Relaxed point defects in HfZrC2 (P4/mmm)

Each is one defect in a periodic cell, named by the atoms that it adds and removes. Nearby atoms may have rearranged, and its site needn't be the most stable one. Unless it was free, the lattice is the bulk crystal's, which may come from another functional.

Ru in place of one Hf atom (C32Hf15RuZr16), relaxed in PBEsol:
64
Lattice="0 0 9.2765 -6.5588 -6.5588 -4.6383 6.5588 -6.5588 4.6383" pbc="T T T"
C -3.296 -6.559 -2.327
Zr -4.929 -4.929 -2.331
C -3.279 -3.279 -2.319
Hf 0 -9.863 0
C -1.64 -8.199 0
Hf -3.278 -6.559 0
Hf 0 -6.559 0
C -4.914 -4.914 0
C -1.64 -4.919 0
Hf -3.266 -3.266 0
Hf 0 -3.255 0
C -1.626 -1.626 0
Ru 0 0 0
C 0 -9.855 2.311
Zr -1.639 -8.198 2.319
Zr 1.639 -8.198 2.319
C -3.296 -6.559 2.327
C 0 -6.559 2.319
Zr -4.929 -4.929 2.331
Zr -1.639 -4.919 2.319
Zr 1.639 -4.919 2.319
C -3.279 -3.279 2.319
C 0 -3.263 2.311
C 3.279 -3.279 2.319
Zr -1.63 -1.63 2.307
Zr 1.63 -1.63 2.307
C 0 0 2.308
Hf 0 -9.837 4.638
C -1.64 -8.199 4.638
C 1.64 -8.199 4.638
Hf -3.304 -6.559 4.638
Hf 0 -6.559 4.638
Hf 3.304 -6.559 4.638
C -4.932 -4.932 4.638
C -1.64 -4.919 4.638
C 1.64 -4.919 4.638
C 4.932 -4.932 4.638
Hf -3.293 -3.293 4.638
Hf 0 -3.281 4.638
Hf 3.293 -3.293 4.638
C -1.645 -1.645 4.638
C 1.645 -1.645 4.638
Hf 0 0 4.638
C 3.296 -6.559 6.95
Zr 4.929 -4.929 6.945
C 0 -9.855 6.965
Zr -1.639 -8.198 6.957
Zr 1.639 -8.198 6.957
C 0 -6.559 6.957
Zr -1.639 -4.919 6.957
Zr 1.639 -4.919 6.957
C 0 -3.263 6.965
C 3.279 -3.279 6.957
Zr -1.63 -1.63 6.969
Zr 1.63 -1.63 6.969
C 0 0 6.968
C 1.64 -8.199 9.277
Hf 3.278 -6.559 9.277
C 1.64 -4.919 9.277
C 4.914 -4.914 9.277
Hf 3.266 -3.266 9.277
C 1.626 -1.626 9.277
C 3.296 -6.559 11.603
Zr 4.929 -4.929 11.608

Ru in place of one Zr atom (C32Hf16RuZr15), relaxed in PBEsol:
64
Lattice="0 0 9.2765 -6.5588 -6.5588 -4.6383 6.5588 -6.5588 4.6383" pbc="T T T"
Hf -6.547 -6.547 -4.629
C -3.281 -9.835 -2.319
Zr -4.919 -8.167 -2.319
C -6.531 -6.531 -2.319
C -3.307 -6.531 -2.319
Ru -4.919 -4.919 -2.319
C -3.307 -3.307 -2.319
C -1.622 -11.478 0.007
Hf 0.012 -9.85 0.009
C -4.919 -8.181 -0.007
C -1.64 -8.199 0
Hf -0.001 -6.559 0
Hf -6.547 -6.547 -0.009
Hf -3.291 -6.547 -0.009
C -4.919 -4.919 -0.019
C -1.658 -4.919 -0.007
Hf -3.291 -3.291 -0.009
Hf -0.001 -3.279 0
C -1.64 -1.64 0
Zr -1.608 -11.478 2.319
C 0.028 -9.866 2.319
C -3.277 -9.839 2.319
Zr -1.62 -8.218 2.319
Zr 1.64 -8.23 2.319
C -3.273 -6.565 2.319
C 0.001 -6.562 2.319
C 3.278 -6.562 2.319
Zr -4.919 -4.919 2.319
Zr -1.636 -4.919 2.319
Zr 1.64 -4.919 2.319
C -3.273 -3.273 2.319
C 0.001 -3.277 2.319
Zr -1.62 -1.62 2.319
C -1.622 -11.478 4.632
Hf 0.012 -9.85 4.629
C -4.919 -8.181 4.645
C -1.64 -8.199 4.638
C 1.64 -8.216 4.632
Hf -0.001 -6.559 4.638
Hf 3.28 -6.559 4.638
Hf -3.291 -6.547 4.648
C -1.658 -4.919 4.645
C 1.64 -4.919 4.638
Hf -3.291 -3.291 4.648
Hf -0.001 -3.279 4.638
Hf 3.28 -3.279 4.638
C -1.64 -1.64 4.638
C -4.919 -4.919 4.657
C -0.007 -9.832 6.957
Zr -1.659 -8.179 6.957
Zr 1.64 -8.195 6.957
C -0.003 -6.558 6.957
C 3.282 -6.558 6.957
Zr -1.671 -4.919 6.957
Zr 1.64 -4.919 6.957
C -0.003 -3.281 6.957
Zr -1.659 -1.659 6.957
Zr 1.64 -1.643 6.957
C -0.007 -0.007 6.957
C 1.64 -8.216 9.283
Hf 3.28 -6.559 9.277
C 1.64 -4.919 9.277
Hf 3.28 -3.279 9.277
Zr 4.916 -4.919 11.596

Ru in place of one C atom (C31Hf16RuZr16), relaxed in PBEsol:
64
Lattice="0 0 9.2765 -6.5588 -6.5588 -4.6383 6.5588 -6.5588 4.6383" pbc="T T T"
Hf -0.012 -9.811 0.01
C -1.632 -8.21 -0.019
Hf -3.276 -6.567 0.011
C -1.66 -4.917 -0.019
Hf -0.012 -0.023 0.01
C -4.91 -4.917 0.115
Zr -1.618 -8.229 2.275
Zr 1.638 -8.189 2.308
C -3.258 -6.604 2.28
C -0.003 -6.56 2.302
C 3.276 -6.548 2.319
Zr -1.636 -4.917 2.3
Zr 1.627 -4.917 2.312
C -0.003 -3.274 2.302
C 3.276 -3.286 2.319
Zr 1.638 -1.645 2.309
C -0.027 -9.826 2.366
Zr -4.901 -4.917 2.373
Zr 1.49 -11.476 2.612
Hf -3.153 -6.84 4.516
Hf 3.283 -9.825 4.649
C -1.591 -8.268 4.631
C 1.636 -8.187 4.637
C 4.927 -8.183 4.619
Hf 0.012 -6.562 4.62
Hf 3.272 -6.55 4.626
C -1.689 -4.917 4.594
C 1.621 -4.917 4.624
C 4.916 -4.917 4.645
Hf 0.012 -3.272 4.62
Hf 3.272 -3.284 4.626
C 1.636 -1.647 4.637
Hf -0.009 -9.829 4.695
Ru -4.445 -4.917 5.006
C 3.301 -9.788 6.918
Zr 1.631 -8.159 6.937
Zr 4.941 -8.163 6.913
C -3.325 -6.558 6.911
C -0.021 -6.55 6.938
C 3.274 -6.536 6.942
Zr -1.712 -4.917 6.895
Zr 1.612 -4.917 6.936
C -0.021 -3.284 6.938
C 3.274 -3.297 6.942
Zr 1.631 -1.675 6.937
C 0.002 -9.829 6.976
Zr -1.64 -8.207 6.96
C 6.531 -6.567 7.004
Zr 4.887 -4.917 6.964
C 0.002 -0.005 6.976
Hf 3.406 -9.553 9.154
C 1.645 -8.135 9.255
C 4.968 -8.125 9.269
Hf 6.55 -6.564 9.333
Hf -0.015 -6.54 9.254
Hf 3.27 -6.499 9.272
C 1.624 -4.917 9.264
C 4.916 -4.917 9.298
Hf -0.015 -3.293 9.254
Hf 3.27 -3.335 9.272
C 1.645 -1.699 9.255
C 3.233 -9.835 11.549
Zr 4.918 -8.186 11.598
Zr 4.917 -4.917 11.617
